Relaxed structures from a DFT study of anatase TiO2 with 3 Sn for Ti in 8 formula units; one quasi-random cell, stress-free

They can include metastable forms, forms that only their symmetry keeps from distorting, and reference structures, such as a clean host or a free molecule. Many lattices were held, and may come from another functional. Learned potentials proposed many of the starting structures, and made any amorphous part.

A crystal, started in the anatase structure (Sn3Ti5O16), relaxed in PBEsol with the lattice free:
{"group": "P2", "cell": {"a": 5.426, "b": 5.429, "c": 10.024, "beta": 90.03}, "sites": [["O", "2e", 0.0066, 0.5135, 0.2066], ["O", "2e", 0.0106, 0.9965, 0.3033], ["O", "2e", 0.2502, 0.751, 0.4571], ["O", "2e", 0.2509, 0.2501, 0.5401], ["O", "2e", 0.2571, 0.2403, 0.9521], ["O", "2e", 0.2595, 0.7568, 0.0526], ["O", "2e", 0.4925, 0.5089, 0.3032], ["O", "2e", 0.4942, 0.991, 0.2027], ["Sn", "1a", 0, 0.5023, 0], ["Sn", "2e", 0.2502, 0.2511, 0.7462], ["Ti", "1b", 0, 0.9941, 0.5], ["Ti", "1c", 0.5, 0.9897, 0], ["Ti", "1d", 0.5, 0.5058, 0.5], ["Ti", "2e", 0.2549, 0.7561, 0.256]]}

A crystal, started in the anatase structure (Sn3Ti5O16), relaxed in r2SCAN+rVV10 with the lattice free:
{"group": "P2", "cell": {"a": 5.427, "b": 5.431, "c": 9.948, "beta": 90.03}, "sites": [["O", "2e", 0.0061, 0.5121, 0.2078], ["O", "2e", 0.0092, 0.9964, 0.3016], ["O", "2e", 0.2504, 0.7513, 0.4579], ["O", "2e", 0.2508, 0.2503, 0.5392], ["O", "2e", 0.2567, 0.2415, 0.9535], ["O", "2e", 0.2585, 0.7566, 0.0507], ["O", "2e", 0.4931, 0.5083, 0.3016], ["O", "2e", 0.4947, 0.9917, 0.2042], ["Sn", "1a", 0, 0.5023, 0], ["Sn", "2e", 0.2503, 0.251, 0.7465], ["Ti", "1b", 0, 0.9949, 0.5], ["Ti", "1c", 0.5, 0.9902, 0], ["Ti", "1d", 0.5, 0.5053, 0.5], ["Ti", "2e", 0.2545, 0.7558, 0.2558]]}

A crystal, started in the anatase structure (Sn3Ti5O16), relaxed in LDA with the lattice free:
{"group": "P2", "cell": {"a": 5.381, "b": 5.384, "c": 9.95, "beta": 90.06}, "sites": [["O", "2e", 0.0061, 0.5138, 0.207], ["O", "2e", 0.0107, 0.9971, 0.3031], ["O", "2e", 0.2501, 0.7509, 0.4572], ["O", "2e", 0.251, 0.2499, 0.5396], ["O", "2e", 0.2569, 0.2402, 0.9524], ["O", "2e", 0.2595, 0.7564, 0.0528], ["O", "2e", 0.4924, 0.5087, 0.303], ["O", "2e", 0.4943, 0.9911, 0.2027], ["Sn", "1a", 0, 0.5024, 0], ["Sn", "2e", 0.2503, 0.2511, 0.7462], ["Ti", "1b", 0, 0.9945, 0.5], ["Ti", "1c", 0.5, 0.9901, 0], ["Ti", "1d", 0.5, 0.5057, 0.5], ["Ti", "2e", 0.2546, 0.756, 0.2561]]}
